Relaxed point defects in BaRh2Se4 (P21/m)

Each is one defect in a periodic cell, named by the atoms that it adds and removes. Nearby atoms may have rearranged, and its site needn't be the most stable one. Unless it was free, the lattice is the bulk crystal's, which may come from another functional.

One interstitial Rh atom (Ba8Rh17Se32, charge +2, atomic moments summing to 0.8 μB), loosely relaxed in r2SCAN:
57
Lattice="-4.3777 7.552 -7.1897 -4.3777 -7.552 -7.1897 -13.1325 0 0.0082" pbc="T T T"
Se -18.189 1.301 -12.428
Se -18.679 -1.983 -12.02
Se -12.08 -1.884 -12.013
Se -15.191 -0.107 -11.976
Se -8.737 0.034 -12.036
Se -11.942 1.892 -11.976
Rh -19.64 -0.004 -10.858
Rh -16.443 -1.938 -10.793
Rh -9.861 -1.874 -10.808
Rh -16.291 1.774 -10.829
Rh -9.765 1.943 -10.76
Rh -6.584 -3.807 -10.741
Rh -13.084 -0.019 -10.726
Rh -13.13 3.759 -10.748
Se -7.714 -1.842 -9.556
Se -17.473 -0.022 -9.572
Se -10.846 0.052 -9.554
Se -7.493 1.963 -9.642
Se -17.528 3.774 -9.593
Se -17.53 -3.797 -9.515
Se -10.925 -3.77 -9.547
Se -14.3 -1.927 -9.527
Se -14.159 1.887 -9.474
Se -10.982 3.771 -9.517
Ba -12.099 -1.782 -7.368
Ba -12.26 5.713 -7.251
Ba -5.647 -1.851 -7.227
Ba -9.6 1.937 -7.159
Ba -5.615 5.694 -7.21
Ba -9.671 -5.724 -7.118
Ba -16.266 -5.569 -7.077
Ba -16.281 1.855 -7.086
Se -14.318 -1.746 -5.03
Rh -13.428 -3.945 -4.924
Se -10.894 -3.742 -4.938
Se -7.77 -1.897 -4.853
Se -10.951 0.042 -4.852
Se -4.384 -3.647 -4.767
Se -4.413 -0.013 -4.754
Se -7.572 1.886 -4.813
Se -10.951 3.753 -4.829
Se -4.375 3.776 -4.82
Se -14.21 1.799 -4.748
Rh -12.088 -1.878 -3.699
Rh -8.794 0.016 -3.606
Rh -12.021 1.877 -3.556
Rh -8.752 3.768 -3.594
Rh -5.606 -1.846 -3.539
Rh -5.442 1.903 -3.542
Rh -2.34 -3.457 -3.351
Rh -2.273 -0.074 -3.439
Se -9.982 -1.879 -2.383
Se -13.115 -0.026 -2.325
Se -6.648 0.054 -2.326
Se -9.81 1.899 -2.334
Se -3.222 1.878 -2.3
Se -3.597 -1.759 -2.115

Se in place of one Ba atom (Ba7Rh16Se33, charge -2), loosely relaxed in r2SCAN:
56
Lattice="-4.3777 7.552 -7.1897 -4.3777 -7.552 -7.1897 -13.1325 0 0.0082" pbc="T T T"
Se -12.099 -1.797 -12.119
Se -18.75 -1.869 -11.998
Se -12.006 1.891 -11.96
Se -15.36 0.051 -11.938
Se -8.751 0.091 -11.935
Se -18.585 1.877 -11.801
Rh -16.514 -1.908 -10.808
Rh -9.901 -1.851 -10.823
Rh -13.163 0 -10.744
Rh -6.617 -0.021 -10.674
Rh -13.168 3.771 -10.735
Rh -6.619 3.79 -10.68
Rh -16.424 1.892 -10.625
Rh -9.86 1.892 -10.646
Se -10.982 -3.806 -9.665
Se -17.51 -3.864 -9.608
Se -14.338 -1.937 -9.614
Se -7.78 -1.94 -9.488
Se -10.999 -0.07 -9.474
Se -11.01 3.839 -9.457
Se -17.532 -0.062 -9.439
Se -14.152 1.883 -9.395
Se -7.641 1.887 -9.386
Se -17.539 3.825 -9.429
Ba -12.381 -2.185 -7.247
Ba -5.542 -2.15 -7.242
Ba -5.525 5.95 -7.245
Ba -12.394 6.008 -7.245
Se -13.856 -5.666 -7.148
Ba -9.814 -5.678 -7.15
Ba -16.377 1.867 -7.097
Ba -9.868 1.874 -7.121
Se -7.6 1.883 -4.987
Se -11.016 3.865 -4.964
Se -7.728 -1.983 -4.909
Se -11.024 -0.085 -4.949
Se -4.409 -0.071 -4.891
Se -14.219 1.884 -4.892
Se -4.399 3.845 -4.902
Se -10.981 -3.824 -4.755
Se -14.373 -1.916 -4.807
Se -4.374 -3.861 -4.746
Rh -8.782 -0.013 -3.734
Rh -12.042 1.893 -3.717
Rh -5.459 1.894 -3.684
Rh -8.781 3.787 -3.741
Rh -12.139 -1.882 -3.617
Rh -5.527 -1.936 -3.623
Rh -2.216 0.004 -3.602
Rh -2.22 3.764 -3.604
Se -9.813 1.893 -2.588
Se -6.607 0.03 -2.475
Se -9.97 -1.844 -2.414
Se -13.129 0.084 -2.428
Se -3.292 1.889 -2.361
Se -3.397 -1.849 -2.301

Se in place of one Ba atom (Ba7Rh16Se33, charge -4), relaxed in r2SCAN:
56
Lattice="-4.3777 7.552 -7.1897 -4.3777 -7.552 -7.1897 -13.1325 0 0.0082" pbc="T T T"
Se -18.635 -1.769 -12.089
Se -12.023 -1.807 -12.03
Se -15.222 0.112 -11.987
Se -18.552 1.893 -11.877
Se -8.658 0.102 -11.802
Se -11.944 1.893 -11.691
Rh -16.402 -1.881 -10.888
Rh -9.814 -1.867 -10.749
Rh -13.097 -0.009 -10.617
Rh -6.507 0.001 -10.633
Rh -16.356 1.888 -10.646
Rh -13.087 3.777 -10.596
Rh -6.516 3.775 -10.629
Rh -9.761 1.888 -10.506
Se -17.442 -3.836 -9.789
Se -10.877 -3.897 -9.617
Se -14.303 -1.988 -9.526
Se -7.641 -2.014 -9.513
Se -17.422 -0.102 -9.443
Se -10.907 -0.097 -9.366
Se -17.429 3.869 -9.441
Se -14.139 1.878 -9.317
Se -7.495 1.888 -9.285
Se -10.899 3.864 -9.345
Se -5.961 -5.645 -7.273
Ba -12.17 -2.145 -7.274
Ba -12.183 5.938 -7.276
Ba -9.162 -5.726 -7.163
Ba -5.476 -2.47 -7.218
Ba -5.458 6.267 -7.209
Ba -16.45 1.873 -7.104
Ba -9.808 1.868 -7.093
Se -14.104 1.889 -5.109
Se -10.88 -0.11 -4.97
Se -4.393 -0.137 -4.979
Se -7.636 1.877 -4.97
Se -10.873 3.886 -4.98
Se -4.385 3.917 -4.989
Se -14.267 -2.015 -4.898
Se -10.828 -3.88 -4.788
Se -7.643 -1.977 -4.806
Se -4.291 -3.869 -4.612
Rh -15.265 -0.006 -3.786
Rh -11.944 1.889 -3.812
Rh -5.38 1.892 -3.822
Rh -15.259 3.784 -3.789
Rh -12.04 -1.893 -3.692
Rh -8.724 0.007 -3.65
Rh -8.722 3.757 -3.659
Rh -5.437 -1.909 -3.542
Se -3.204 1.899 -2.662
Se -13.071 0.06 -2.601
Se -9.837 1.889 -2.454
Se -6.504 0.115 -2.419
Se -9.943 -1.794 -2.323
Se -3.261 -1.757 -2.311

Se in place of one Ba atom (Ba7Rh16Se33, charge -3, atomic moments summing to 0.8 μB), loosely relaxed in r2SCAN:
56
Lattice="-4.3777 7.552 -7.1897 -4.3777 -7.552 -7.1897 -13.1325 0 0.0082" pbc="T T T"
Se -18.63 -1.767 -12.095
Se -12.017 -1.821 -12.018
Se -15.235 0.095 -11.974
Se -18.553 1.891 -11.906
Se -8.661 0.097 -11.823
Se -11.936 1.887 -11.71
Rh -16.4 -1.88 -10.884
Rh -9.808 -1.871 -10.75
Rh -6.498 0.01 -10.653
Rh -16.37 1.893 -10.66
Rh -13.094 -0.019 -10.631
Rh -13.091 3.788 -10.622
Rh -6.498 3.766 -10.649
Rh -9.751 1.89 -10.525
Se -17.424 -3.834 -9.781
Se -10.884 -3.869 -9.588
Se -14.303 -1.977 -9.532
Se -7.627 -1.999 -9.525
Se -17.43 -0.09 -9.463
Se -10.894 -0.083 -9.385
Se -10.895 3.845 -9.366
Se -17.437 3.856 -9.445
Se -14.142 1.881 -9.343
Se -7.484 1.889 -9.305
Se -6.248 -5.643 -7.324
Ba -12.183 -2.099 -7.264
Ba -12.179 5.901 -7.27
Ba -9.359 -5.699 -7.157
Ba -5.461 -2.389 -7.225
Ba -5.458 6.189 -7.217
Ba -16.433 1.869 -7.11
Ba -9.747 1.863 -7.088
Se -14.079 1.885 -5.105
Se -10.869 -0.107 -4.954
Se -10.854 3.879 -4.974
Se -4.378 3.889 -4.958
Se -14.259 -2.012 -4.897
Se -4.386 -0.11 -4.946
Se -7.592 1.882 -4.927
Se -10.842 -3.865 -4.783
Se -7.638 -1.965 -4.809
Se -4.284 -3.868 -4.633
Rh -15.24 -0.012 -3.771
Rh -11.924 1.893 -3.805
Rh -15.235 3.79 -3.781
Rh -12.032 -1.908 -3.679
Rh -5.389 1.893 -3.744
Rh -8.717 0.012 -3.642
Rh -8.718 3.755 -3.646
Rh -5.432 -1.914 -3.549
Se -13.054 0.06 -2.589
Se -3.118 1.897 -2.644
Se -6.503 0.087 -2.403
Se -9.83 1.887 -2.433
Se -9.93 -1.805 -2.333
Se -3.252 -1.776 -2.324

Se in place of one Rh atom (Ba8Rh15Se33, charge +1), loosely relaxed in r2SCAN:
56
Lattice="-4.3777 7.552 -7.1897 -4.3777 -7.552 -7.1897 -13.1325 0 0.0082" pbc="T T T"
Se -18.643 -1.981 -12.123
Se -12.096 -1.881 -12.054
Se -8.865 0.019 -12.087
Se -18.47 1.973 -12.11
Se -15.313 -0.006 -12.031
Se -11.958 1.894 -11.999
Rh -16.447 -1.904 -10.823
Rh -9.905 -1.894 -10.802
Rh -13.133 -0.003 -10.783
Se -6.57 -0.002 -10.789
Rh -16.361 1.894 -10.766
Rh -13.136 3.778 -10.769
Rh -9.818 1.901 -10.746
Se -10.947 -3.779 -9.554
Se -14.311 -1.897 -9.568
Se -17.51 -3.779 -9.547
Se -7.793 -1.969 -9.462
Se -17.403 -0.021 -9.483
Se -10.953 0.004 -9.536
Se -14.167 1.881 -9.516
Se -17.504 3.757 -9.542
Se -10.939 3.763 -9.54
Se -7.626 1.976 -9.444
Ba -12.214 -1.887 -7.252
Ba -5.641 5.641 -7.293
Ba -12.158 5.694 -7.3
Ba -16.275 -5.66 -7.179
Ba -5.61 -1.892 -7.198
Ba -9.678 -5.668 -7.123
Ba -16.247 1.91 -7.086
Ba -9.729 1.854 -7.077
Se -14.301 -1.883 -4.853
Se -7.744 -1.898 -4.857
Se -10.942 -3.773 -4.823
Se -4.378 -3.773 -4.829
Se -10.954 -0.018 -4.817
Se -4.382 0.002 -4.826
Se -14.142 1.879 -4.811
Se -7.57 1.883 -4.838
Se -10.95 3.785 -4.839
Se -4.383 3.794 -4.835
Rh -15.32 -3.763 -3.593
Rh -12.083 -1.897 -3.612
Rh -5.521 -1.89 -3.621
Rh -8.756 -0.004 -3.595
Rh -2.191 0 -3.595
Rh -11.991 1.888 -3.565
Rh -5.425 1.898 -3.572
Rh -8.752 3.777 -3.611
Rh -2.191 3.759 -3.592
Se -3.372 -1.884 -2.371
Se -13.13 -0.003 -2.358
Se -6.56 0.018 -2.373
Se -9.939 -1.885 -2.346
Se -9.764 1.896 -2.338
Se -3.21 1.885 -2.325

Se in place of one Rh atom (Ba8Rh15Se33, charge -1), loosely relaxed in r2SCAN:
56
Lattice="-4.3777 7.552 -7.1897 -4.3777 -7.552 -7.1897 -13.1325 0 0.0082" pbc="T T T"
Se -18.722 -2.055 -12.063
Se -12.137 -1.892 -12.08
Se -15.308 0.016 -12.06
Se -8.891 -0.116 -11.993
Se -11.95 1.897 -11.977
Rh -16.479 -1.893 -10.829
Se -19.711 -0.005 -10.843
Rh -13.138 -0.003 -10.783
Rh -9.795 1.882 -10.753
Rh -16.284 1.998 -10.849
Rh -6.623 -3.866 -10.683
Rh -9.983 -1.991 -10.727
Rh -13.081 3.804 -10.724
Se -11.064 -3.871 -9.565
Se -14.334 -1.892 -9.583
Se -17.42 0.11 -9.614
Se -7.534 2.018 -9.552
Se -17.48 3.794 -9.585
Se -17.505 -3.8 -9.493
Se -10.967 -0.02 -9.51
Se -14.136 1.887 -9.484
Se -10.867 3.775 -9.505
Se -8.129 -2.47 -9.093
Ba -5.678 -1.792 -7.368
Ba -5.646 5.625 -7.269
Ba -12.235 -1.991 -7.243
Ba -9.661 1.834 -7.156
Ba -12.19 5.691 -7.233
Ba -9.67 -5.561 -7.121
Ba -16.255 1.9 -7.117
Ba -16.188 -5.78 -6.985
Se -13.731 -5.019 -5.312
Se -4.383 -3.752 -4.884
Se -7.701 -1.885 -4.85
Se -14.258 -1.781 -4.874
Se -4.377 -0.009 -4.851
Se -11.008 3.759 -4.871
Se -10.816 -3.669 -4.799
Se -10.946 0.018 -4.834
Se -14.168 1.891 -4.806
Se -7.59 1.861 -4.848
Se -4.407 3.752 -4.791
Rh -15.263 -3.677 -3.695
Rh -5.496 -1.89 -3.622
Rh -12.052 -1.846 -3.606
Rh -8.752 -0.001 -3.587
Rh -2.192 0.002 -3.585
Rh -12.017 1.89 -3.557
Rh -5.455 1.852 -3.561
Rh -8.807 3.755 -3.637
Se -3.356 -1.901 -2.365
Se -9.915 -1.854 -2.319
Se -13.136 0.012 -2.318
Se -6.559 -0.016 -2.339
Se -3.25 1.802 -2.289
Se -9.809 1.885 -2.33

Se in place of one Rh atom (Ba8Rh15Se33, charge -3), loosely relaxed in r2SCAN:
56
Lattice="-4.3777 7.552 -7.1897 -4.3777 -7.552 -7.1897 -13.1325 0 0.0082" pbc="T T T"
Se -18.664 -1.924 -12.049
Se -12.137 -1.89 -12.015
Se -8.622 -0.15 -12.034
Se -15.286 -0.007 -11.975
Se -12.437 1.802 -12.009
Se -18.462 1.882 -11.945
Rh -16.44 -1.948 -10.824
Rh -9.893 -1.918 -10.799
Rh -19.611 -0.037 -10.711
Rh -16.333 1.873 -10.675
Rh -19.578 3.784 -10.679
Rh -13.156 3.77 -10.673
Rh -13.172 -0.096 -10.641
Se -7.753 -1.906 -9.555
Se -17.514 -3.801 -9.514
Se -10.993 -3.781 -9.544
Se -14.342 -2.001 -9.471
Se -17.415 -0.082 -9.521
Se -17.429 3.794 -9.454
Se -10.931 3.792 -9.482
Se -10.963 -0.12 -9.435
Se -14.158 1.859 -9.366
Se -7.142 1.876 -9.195
Ba -9.653 1.826 -7.343
Ba -9.869 -5.653 -7.24
Ba -12.213 -1.935 -7.218
Ba -5.728 -1.863 -7.245
Ba -12.144 5.665 -7.229
Ba -5.597 5.704 -7.176
Ba -16.372 1.816 -7.089
Ba -16.25 -5.791 -7.019
Se -5.904 -4.815 -5.819
Se -3.972 -3.326 -5.04
Se -7.624 1.858 -4.852
Se -10.938 3.72 -4.876
Se -10.931 -3.764 -4.76
Se -14.253 -1.872 -4.802
Se -7.74 -1.913 -4.77
Se -10.936 0.006 -4.845
Se -4.391 -0.002 -4.801
Se -14.173 1.874 -4.83
Se -4.386 3.757 -4.841
Rh -12.048 -1.875 -3.566
Rh -5.469 -1.897 -3.597
Rh -8.767 -0.007 -3.556
Rh -2.196 0.002 -3.563
Rh -12.011 1.882 -3.566
Rh -5.451 1.885 -3.572
Rh -8.782 3.742 -3.595
Rh -2.194 3.757 -3.58
Se -6.581 -0.028 -2.352
Se -3.335 -1.884 -2.29
Se -9.926 -1.846 -2.255
Se -13.134 0.009 -2.326
Se -9.813 1.892 -2.302
Se -3.255 1.886 -2.311

Se in place of one Rh atom (Ba8Rh15Se33, charge -5), loosely relaxed in r2SCAN:
56
Lattice="-4.3777 7.552 -7.1897 -4.3777 -7.552 -7.1897 -13.1325 0 0.0082" pbc="T T T"
Se -18.677 -1.803 -12.037
Se -12.116 -1.828 -11.959
Se -15.262 0.082 -11.904
Se -8.65 0.052 -11.818
Se -18.489 1.888 -11.806
Se -12.031 1.908 -11.61
Rh -16.428 -1.911 -10.838
Rh -9.868 -1.897 -10.739
Rh -6.481 -0.009 -10.579
Rh -16.337 1.894 -10.567
Rh -6.485 3.796 -10.589
Rh -13.151 -0.025 -10.539
Rh -13.145 3.807 -10.503
Se -17.503 -3.801 -9.663
Se -10.92 -3.889 -9.581
Se -7.708 -1.966 -9.494
Se -14.367 -2.032 -9.429
Se -17.408 -0.145 -9.399
Se -17.424 3.908 -9.395
Se -11.013 -0.25 -9.259
Se -14.162 1.88 -9.254
Se -11.004 4.012 -9.219
Se -7.041 1.906 -8.979
Ba -9.735 1.851 -7.382
Se -6.153 -5.668 -7.214
Ba -12.216 -2.207 -7.195
Ba -12.234 5.989 -7.197
Ba -5.643 -2.294 -7.116
Ba -16.522 1.868 -7.081
Ba -5.608 6.084 -7.118
Ba -16.226 -5.688 -7.001
Ba -9.301 -5.723 -7.039
Se -14.163 1.896 -4.992
Se -7.732 1.883 -4.957
Se -14.305 -1.97 -4.856
Se -4.426 -0.108 -4.932
Se -10.93 -0.021 -4.941
Se -10.911 3.81 -4.944
Se -4.405 3.887 -4.948
Se -10.863 -3.847 -4.706
Se -4.266 -3.805 -4.65
Se -7.742 -1.955 -4.73
Rh -5.467 1.897 -3.798
Rh -15.333 -0.004 -3.697
Rh -12.006 1.9 -3.691
Rh -15.328 3.786 -3.692
Rh -12.06 -1.867 -3.647
Rh -8.779 0.014 -3.596
Rh -8.775 3.761 -3.601
Rh -5.496 -1.885 -3.53
Se -3.324 1.899 -2.597
Se -13.126 0.028 -2.486
Se -6.55 0.115 -2.388
Se -9.836 1.899 -2.382
Se -3.324 -1.801 -2.305
Se -10.013 -1.725 -2.221

Se in place of one Rh atom (Ba8Rh15Se33, charge -2, atomic moments summing to 0.7 μB), loosely relaxed in r2SCAN:
56
Lattice="-4.3777 7.552 -7.1897 -4.3777 -7.552 -7.1897 -13.1325 0 0.0082" pbc="T T T"
Se -18.684 -1.928 -12.043
Se -12.116 -1.889 -12.004
Se -8.659 -0.085 -11.987
Se -15.278 -0.008 -11.99
Se -18.476 1.856 -11.93
Se -12.2 1.856 -11.919
Rh -16.433 -1.949 -10.843
Rh -9.888 -1.917 -10.778
Rh -13.134 -0.064 -10.659
Rh -19.613 -0.048 -10.688
Rh -16.326 1.882 -10.698
Rh -6.518 3.702 -10.674
Rh -13.136 3.79 -10.695
Se -17.5 -3.779 -9.523
Se -10.974 -3.799 -9.527
Se -14.356 -1.988 -9.499
Se -7.746 -1.924 -9.54
Se -17.384 -0.07 -9.546
Se -17.474 3.792 -9.504
Se -10.982 -0.158 -9.388
Se -14.141 1.88 -9.41
Se -10.953 3.834 -9.445
Se -7.101 1.829 -9.131
Ba -5.705 -1.69 -7.265
Ba -9.67 1.823 -7.336
Ba -9.781 -5.661 -7.156
Ba -12.268 -1.975 -7.202
Ba -12.192 5.689 -7.216
Ba -5.59 5.704 -7.153
Ba -16.334 1.851 -7.097
Ba -16.178 -5.849 -7.046
Se -5.89 -4.727 -6.219
Se -4.175 -3.465 -4.971
Se -10.931 3.713 -4.879
Se -10.926 -3.761 -4.784
Se -14.334 -1.922 -4.803
Se -7.735 -1.887 -4.79
Se -10.945 0.003 -4.845
Se -4.38 0.009 -4.782
Se -14.174 1.85 -4.807
Se -7.611 1.863 -4.838
Se -4.385 3.753 -4.821
Rh -12.083 -1.887 -3.589
Rh -5.506 -1.883 -3.584
Rh -8.769 -0.001 -3.563
Rh -12.01 1.879 -3.559
Rh -2.187 3.747 -3.569
Rh -8.771 3.753 -3.59
Rh -2.204 -0.026 -3.539
Rh -5.456 1.881 -3.547
Se -9.957 -1.852 -2.291
Se -3.361 -1.925 -2.277
Se -13.137 -0.008 -2.327
Se -6.583 -0.005 -2.331
Se -9.8 1.895 -2.315
Se -3.232 1.877 -2.289

Se in place of one Rh atom (Ba8Rh15Se33, charge -4, atomic moments summing to 0.8 μB), loosely relaxed in r2SCAN:
56
Lattice="-4.3777 7.552 -7.1897 -4.3777 -7.552 -7.1897 -13.1325 0 0.0082" pbc="T T T"
Se -12.107 -1.867 -11.966
Se -18.682 -1.811 -12.037
Se -8.655 0.009 -11.851
Se -15.267 0.061 -11.927
Se -18.495 1.894 -11.831
Se -11.884 1.889 -11.589
Rh -16.429 -1.913 -10.832
Rh -9.871 -1.914 -10.739
Rh -13.127 -0.032 -10.605
Rh -6.49 -0.005 -10.599
Rh -16.334 1.894 -10.605
Rh -13.122 3.802 -10.599
Rh -6.493 3.799 -10.603
Se -17.505 -3.81 -9.651
Se -10.923 -3.884 -9.554
Se -14.361 -1.988 -9.452
Se -7.709 -1.959 -9.501
Se -17.413 -0.117 -9.434
Se -17.43 3.882 -9.415
Se -11.016 -0.255 -9.277
Se -14.137 1.885 -9.325
Se -11.007 4.002 -9.26
Se -7.057 1.904 -9.006
Ba -9.719 1.847 -7.384
Ba -12.246 -2.18 -7.191
Ba -5.619 -2.188 -7.152
Ba -12.232 5.957 -7.195
Ba -16.463 1.87 -7.094
Ba -5.615 5.998 -7.134
Ba -16.277 -5.677 -6.974
Ba -9.388 -5.686 -7.004
Se -6.336 -5.658 -7.015
Se -14.153 1.89 -4.969
Se -4.416 -0.081 -4.913
Se -10.922 -0.019 -4.924
Se -7.715 1.886 -4.909
Se -10.903 3.796 -4.929
Se -4.406 3.861 -4.932
Se -14.306 -1.951 -4.834
Se -7.725 -1.918 -4.762
Se -10.879 -3.826 -4.73
Se -4.26 -3.754 -4.694
Rh -5.472 1.896 -3.754
Rh -15.334 0.003 -3.672
Rh -11.997 1.895 -3.672
Rh -15.328 3.783 -3.68
Rh -12.054 -1.87 -3.63
Rh -8.777 0.012 -3.581
Rh -8.777 3.758 -3.578
Rh -5.494 -1.874 -3.539
Se -3.312 1.902 -2.563
Se -13.129 0.04 -2.452
Se -6.546 0.104 -2.37
Se -9.981 -1.786 -2.258
Se -3.331 -1.808 -2.302
Se -9.844 1.891 -2.343

Ba in place of one Se atom (Ba9Rh16Se31, charge +2), relaxed in r2SCAN:
56
Lattice="-4.3777 7.552 -7.1897 -4.3777 -7.552 -7.1897 -13.1325 0 0.0082" pbc="T T T"
Se -12.067 -1.907 -12.059
Se -15.386 -0.015 -12.079
Se -8.602 0.031 -12.085
Se -11.95 1.884 -12.096
Se -18.61 -1.836 -11.974
Rh -16.402 -1.862 -10.757
Rh -9.822 -1.874 -10.823
Rh -13.117 0.011 -10.847
Rh -16.435 1.894 -10.789
Rh -9.744 1.89 -10.818
Rh -13.091 -3.767 -10.73
Rh -6.515 -3.745 -10.683
Rh -19.595 3.723 -10.655
Rh -19.598 0.058 -10.63
Se -10.91 0.033 -9.629
Se -14.141 1.891 -9.617
Se -10.897 3.735 -9.628
Se -10.902 -3.719 -9.537
Se -7.716 -1.858 -9.519
Se -14.238 -1.826 -9.548
Se -17.427 0.078 -9.537
Se -7.576 1.899 -9.481
Se -17.434 3.693 -9.53
Se -17.42 -3.684 -9.421
Ba -5.454 -5.637 -7.296
Ba -12.136 -1.726 -7.226
Ba -5.567 -1.62 -7.218
Ba -5.561 5.415 -7.226
Ba -12.102 5.502 -7.236
Ba -9.808 -5.665 -7.107
Ba -16.059 1.878 -7.068
Ba -9.656 1.864 -7.076
Ba -14.671 -5.805 -6.185
Se -4.213 -3.805 -4.9
Se -10.988 -3.739 -4.877
Se -7.691 -1.864 -4.865
Se -14.23 -1.923 -4.773
Se -4.294 0.031 -4.768
Se -7.557 1.885 -4.76
Se -4.299 3.756 -4.773
Se -10.923 0.037 -4.707
Se -14.065 1.891 -4.667
Se -10.921 3.738 -4.724
Rh -8.733 -3.784 -3.652
Rh -5.438 -1.904 -3.634
Rh -12.026 -1.911 -3.546
Rh -8.71 -0.009 -3.532
Rh -2.136 -0.024 -3.484
Rh -5.416 1.894 -3.524
Rh -11.956 1.891 -3.395
Se -9.856 -1.95 -2.338
Se -3.327 -1.928 -2.338
Se -6.517 -0.056 -2.345
Se -3.25 1.9 -2.302
Se -13.045 -0.08 -2.222
Se -9.711 1.896 -2.193

Ba in place of one Se atom (Ba9Rh16Se31, charge +4), relaxed in r2SCAN:
56
Lattice="-4.3777 7.552 -7.1897 -4.3777 -7.552 -7.1897 -13.1325 0 0.0082" pbc="T T T"
Se -15.352 -0.047 -12.101
Se -8.583 0.005 -12.097
Se -11.926 1.855 -12.113
Se -18.594 -1.877 -12.003
Se -12.062 -1.943 -12.048
Rh -16.384 -1.891 -10.793
Rh -9.809 -1.912 -10.838
Rh -13.09 -0.007 -10.845
Rh -16.343 1.877 -10.848
Rh -9.737 1.864 -10.844
Rh -19.64 -3.772 -10.697
Rh -13.085 -3.784 -10.711
Rh -19.617 -0.025 -10.683
Rh -19.626 3.767 -10.698
Se -14.147 1.859 -9.684
Se -7.68 -1.875 -9.595
Se -14.238 -1.841 -9.558
Se -10.883 0.004 -9.649
Se -17.405 0.052 -9.582
Se -17.427 3.672 -9.577
Se -10.884 3.697 -9.637
Se -10.885 -3.738 -9.538
Se -7.564 1.874 -9.54
Se -17.41 -3.694 -9.443
Ba -5.423 -5.653 -7.321
Ba -12.082 5.471 -7.264
Ba -12.134 -1.731 -7.247
Ba -5.547 -1.618 -7.216
Ba -5.539 5.391 -7.224
Ba -9.781 -5.677 -7.124
Ba -9.616 1.836 -7.082
Ba -16.056 1.855 -7.064
Ba -14.594 -5.804 -6.208
Se -4.213 -3.816 -4.904
Se -10.969 -3.743 -4.902
Se -14.226 -1.923 -4.79
Se -7.681 -1.893 -4.844
Se -4.297 0.014 -4.761
Se -4.295 3.718 -4.791
Se -10.907 0.02 -4.707
Se -14.052 1.858 -4.667
Se -7.555 1.86 -4.736
Se -10.9 3.706 -4.724
Rh -8.719 -3.828 -3.651
Rh -12.02 -1.926 -3.574
Rh -5.436 -1.912 -3.625
Rh -8.708 -0.04 -3.519
Rh -2.137 -0.043 -3.482
Rh -5.408 1.873 -3.518
Rh -11.946 1.869 -3.398
Se -3.316 -1.952 -2.387
Se -9.861 -1.987 -2.348
Se -6.51 -0.068 -2.342
Se -3.236 1.89 -2.315
Se -13.036 -0.108 -2.234
Se -9.715 1.866 -2.183

Ba in place of one Se atom (Ba9Rh16Se31, charge -2), loosely relaxed in r2SCAN:
56
Lattice="-4.3777 7.552 -7.1897 -4.3777 -7.552 -7.1897 -13.1325 0 0.0082" pbc="T T T"
Ba -8.525 0.246 -12.618
Se -12.199 -1.999 -12.021
Se -18.526 1.772 -12.03
Se -11.91 1.881 -11.997
Se -18.647 -1.926 -11.874
Se -15.31 -0.103 -11.928
Rh -9.96 -1.949 -11
Rh -13.088 -0.013 -10.767
Rh -16.342 1.844 -10.75
Rh -13.187 -3.869 -10.654
Rh -9.834 2.011 -10.665
Rh -16.446 -1.96 -10.638
Rh -19.556 -0.043 -10.597
Se -7.892 -1.838 -9.674
Se -10.795 -0.001 -9.704
Se -17.499 3.708 -9.617
Se -14.096 1.899 -9.511
Se -7.585 1.892 -9.537
Se -17.625 -3.85 -9.403
Se -14.194 -1.882 -9.427
Se -11.094 3.998 -9.38
Se -11.085 -4.088 -9.258
Se -17.219 -0.006 -9.276
Ba -5.849 -1.759 -7.375
Ba -5.969 5.152 -7.351
Ba -11.798 -1.781 -7.331
Ba -15.29 -3.935 -7.242
Ba -9.793 1.976 -7.229
Ba -12.37 5.861 -7.17
Ba -9.669 -5.858 -7.053
Ba -16.131 1.928 -7.067
Se -4.418 -3.8 -4.961
Se -14.233 -1.874 -4.96
Se -10.951 -3.815 -4.889
Se -7.809 -1.897 -4.922
Se -4.422 0.007 -4.938
Se -4.431 3.728 -4.86
Se -10.989 0.04 -4.777
Se -14.128 1.879 -4.75
Se -7.676 1.864 -4.806
Se -10.999 3.722 -4.706
Rh -15.318 -3.801 -3.679
Rh -5.571 -1.9 -3.704
Rh -8.77 -3.784 -3.616
Rh -12.097 -1.911 -3.622
Rh -8.796 -0.058 -3.575
Rh -15.339 -0.028 -3.628
Rh -5.478 1.843 -3.575
Rh -2.258 3.735 -3.558
Rh -12.051 1.835 -3.425
Se -3.431 -1.916 -2.512
Se -9.989 -1.95 -2.359
Se -6.573 -0.064 -2.391
Se -3.277 1.804 -2.346
Se -13.218 -0.108 -2.237
Se -9.837 1.708 -2.213
